Relaxed point defects in Fe3CoAl4 (P4/mmm)

Each is one defect in a periodic cell, named by the atoms that it adds and removes. Nearby atoms may have rearranged, and its site needn't be the most stable one. Unless it was free, the lattice is the bulk crystal's, which may come from another functional.

One Co vacancy (Al40Co9Fe30, net moment 1.2 μB), relaxed in r2SCAN:
79
Lattice="-2.7606 8.2817 0 -8.2817 -2.7606 0 2.7606 2.7606 12.864" pbc="T T T"
Fe -5.519 0.005 0
Fe -2.764 0.003 0
Fe -8.284 2.756 0
Fe -5.521 2.757 0.004
Fe -2.761 2.761 0
Fe -8.282 5.521 0
Fe -5.524 5.52 0.003
Fe -2.757 5.518 0
Al -6.898 -1.376 1.655
Al -6.905 1.379 1.671
Al -4.14 1.377 1.672
Al -1.383 1.384 1.656
Al -9.659 4.138 1.657
Al -6.903 4.144 1.67
Al -4.137 4.142 1.67
Al -1.38 4.14 1.675
Al -6.902 6.902 1.674
Al -4.144 6.898 1.656
Fe -5.529 -0.005 3.325
Fe -2.735 0 3.336
Fe 0 2.736 3.336
Fe -8.286 2.769 3.325
Fe -5.521 2.761 3.321
Fe -2.756 2.753 3.325
Fe -8.306 5.521 3.336
Fe -5.513 5.526 3.324
Fe -2.761 5.546 3.336
Fe -2.761 8.282 3.316
Al -6.93 -1.406 5.02
Al -6.906 1.387 4.968
Al -4.148 1.376 4.968
Al -1.355 1.351 5.02
Al -6.895 4.145 4.969
Al -4.137 4.134 4.969
Al -1.38 4.141 4.963
Al -6.901 6.901 4.963
Al -4.111 6.927 5.021
Al -1.406 6.931 5.021
Co -5.548 -0.008 6.432
Co -2.807 -0.007 6.432
Co -2.752 2.734 6.432
Co -5.521 2.761 6.432
Co -0.007 2.808 6.431
Co -8.235 5.528 6.432
Co -5.495 5.529 6.432
Co -2.753 5.474 6.433
Co -0.008 5.548 6.432
Al -1.354 1.351 7.843
Al -4.112 6.927 7.844
Al -1.406 6.931 7.844
Al -1.41 9.637 7.843
Al -6.906 1.387 7.895
Al -4.148 1.376 7.895
Al -6.895 4.145 7.896
Al -4.137 4.134 7.896
Al -1.38 4.14 7.901
Al -6.902 6.901 7.901
Fe -5.529 -0.005 9.54
Fe 0 2.735 9.528
Fe -5.521 2.76 9.543
Fe -2.756 2.752 9.539
Fe -8.307 5.521 9.528
Fe -5.514 5.526 9.539
Fe -2.761 5.546 9.528
Fe -0.005 5.528 9.539
Fe -5.497 8.282 9.528
Fe -2.761 8.281 9.548
Al -4.139 1.377 11.194
Al -1.384 1.384 11.207
Al -6.903 4.144 11.192
Al -4.137 4.142 11.193
Al -1.38 4.142 11.189
Al 1.377 4.14 11.194
Al -6.901 6.901 11.19
Al -4.144 6.897 11.209
Al -1.378 6.898 11.208
Al -1.378 9.665 11.208
Fe -5.518 0.001 12.861
Fe -5.522 2.764 12.86

One Fe vacancy (Al40Co10Fe29, net moment 2.2 μB), relaxed in r2SCAN:
79
Lattice="-2.7606 8.2817 0 -8.2817 -2.7606 0 2.7606 2.7606 12.864" pbc="T T T"
Fe -8.281 -0.026 0.023
Fe -5.527 -0.005 0.005
Fe -2.734 0.001 0.023
Fe -8.287 2.766 0.005
Fe -2.756 2.756 0.005
Fe -8.309 5.521 0.024
Fe -5.516 5.526 0.005
Fe -2.761 5.548 0.024
Fe -2.761 8.282 0.04
Al -6.911 -1.389 1.731
Al -6.899 1.385 1.654
Al -4.146 1.383 1.654
Al -1.371 1.371 1.731
Al -6.897 4.139 1.654
Al -4.143 4.136 1.655
Al -1.38 4.141 1.654
Al -9.672 4.151 1.731
Al -6.901 6.902 1.654
Al -4.131 6.911 1.731
Fe -5.531 0.006 3.317
Fe -2.815 -0.001 3.317
Fe -2.765 2.75 3.317
Fe -8.276 2.771 3.318
Fe -5.521 2.761 3.316
Fe -0.002 2.815 3.317
Fe -8.228 5.523 3.317
Fe -5.511 5.516 3.318
Fe -2.759 5.467 3.317
Al -6.915 -1.393 4.903
Al -1.368 1.367 4.904
Al -4.128 6.914 4.903
Al -1.393 6.915 4.903
Al -6.898 1.384 4.97
Al -4.145 1.384 4.97
Al -6.898 4.138 4.97
Al -4.144 4.137 4.969
Al -1.38 4.141 4.969
Al -6.902 6.902 4.969
Co -5.527 -0.005 6.423
Co -0.001 2.743 6.404
Co -5.521 2.761 6.434
Co -2.756 2.756 6.423
Co -8.3 5.521 6.404
Co -5.516 5.526 6.423
Co -2.76 5.539 6.404
Co -0.005 5.527 6.423
Co -5.503 8.281 6.404
Co -2.761 8.282 6.414
Al -6.908 1.377 7.885
Al -4.137 1.375 7.885
Al -1.38 1.38 7.888
Al -6.905 4.147 7.886
Al -4.134 4.145 7.887
Al -1.381 4.142 7.88
Al -6.901 6.901 7.878
Al -4.14 6.902 7.889
Al -1.382 6.902 7.889
Al -1.382 9.661 7.887
Fe -5.521 -0.001 9.542
Fe -5.522 2.761 9.541
Fe -2.758 2.761 9.544
Fe -0.002 2.76 9.543
Fe -8.282 5.522 9.543
Fe -5.523 5.52 9.544
Fe -2.76 5.521 9.546
Fe -0.001 5.523 9.544
Fe -5.521 8.281 9.543
Fe -2.763 8.282 9.547
Al -4.141 1.38 11.203
Al -1.381 1.38 11.217
Al -6.902 4.141 11.215
Al -4.145 4.138 11.209
Al -1.378 4.137 11.21
Al 1.38 4.142 11.203
Al -6.902 6.901 11.204
Al -4.144 6.905 11.211
Al -1.376 6.905 11.211
Al -1.381 9.662 11.204
Fe -2.761 5.521 12.86

One Al vacancy (Al39Co10Fe30), relaxed in r2SCAN:
79
Lattice="-2.7606 8.2817 0 -8.2817 -2.7606 0 2.7606 2.7606 12.864" pbc="T T T"
Fe -8.272 -0.006 0.045
Fe -5.528 -0.009 0.045
Fe -2.761 0 0.002
Fe 0.007 0.01 0.045
Fe -8.281 2.76 0.002
Fe -5.513 2.758 0
Fe -2.757 2.769 0
Fe -8.291 5.528 0.045
Fe -5.525 5.513 0
Fe -2.769 5.524 0
Al -6.898 1.356 1.662
Al -4.126 1.383 1.662
Al -1.355 1.383 1.662
Al -6.899 4.126 1.662
Al -4.141 4.141 1.661
Al -9.665 4.166 1.662
Al -1.382 4.156 1.662
Al -6.926 6.899 1.661
Al -4.155 6.899 1.662
Fe -5.529 -0.01 3.272
Fe -2.76 0 3.315
Fe -8.282 2.761 3.315
Fe -5.513 2.758 3.317
Fe -2.757 2.768 3.317
Fe 0.011 2.752 3.272
Fe -8.292 5.529 3.272
Fe -5.524 5.514 3.317
Fe -2.768 5.524 3.317
Fe -2.752 8.292 3.272
Al -6.901 -1.38 4.919
Al -6.9 1.376 4.948
Al -1.375 1.382 4.948
Al -6.907 6.9 4.948
Al -1.382 6.907 4.949
Al -4.135 1.383 4.965
Al -6.899 4.135 4.966
Al -4.14 4.141 4.968
Al -1.383 4.147 4.966
Al -4.147 6.899 4.966
Co -5.524 -0.003 6.422
Co -2.761 0 6.423
Co -8.281 2.761 6.424
Co -5.52 2.756 6.428
Co -2.756 2.76 6.428
Co 0.004 2.758 6.423
Co -8.286 5.524 6.424
Co -5.526 5.521 6.429
Co -2.76 5.525 6.429
Co -2.758 8.285 6.424
Al -6.901 1.379 7.893
Al -4.141 1.379 7.898
Al -1.38 1.38 7.893
Al -6.903 4.141 7.894
Al -4.141 4.14 7.893
Al -1.378 4.141 7.894
Al -6.903 6.903 7.894
Al -4.141 6.902 7.894
Al -1.38 6.903 7.895
Al -1.381 9.662 7.894
Fe -8.282 5.529 9.548
Fe -2.761 5.515 9.546
Fe 0.007 5.521 9.546
Fe -2.768 8.282 9.548
Fe -5.521 0.003 9.554
Fe -5.518 2.759 9.552
Fe -2.761 2.757 9.552
Fe 0.001 2.76 9.552
Fe -5.522 5.521 9.551
Fe -5.525 8.283 9.552
Al -1.388 1.378 11.223
Al -6.904 4.149 11.201
Al -4.139 4.134 11.221
Al -1.373 4.144 11.201
Al 1.388 4.143 11.223
Al -6.903 6.909 11.223
Al -4.138 6.893 11.201
Al -1.38 6.901 11.199
Al -1.389 9.659 11.203
Al -4.141 1.381 11.252
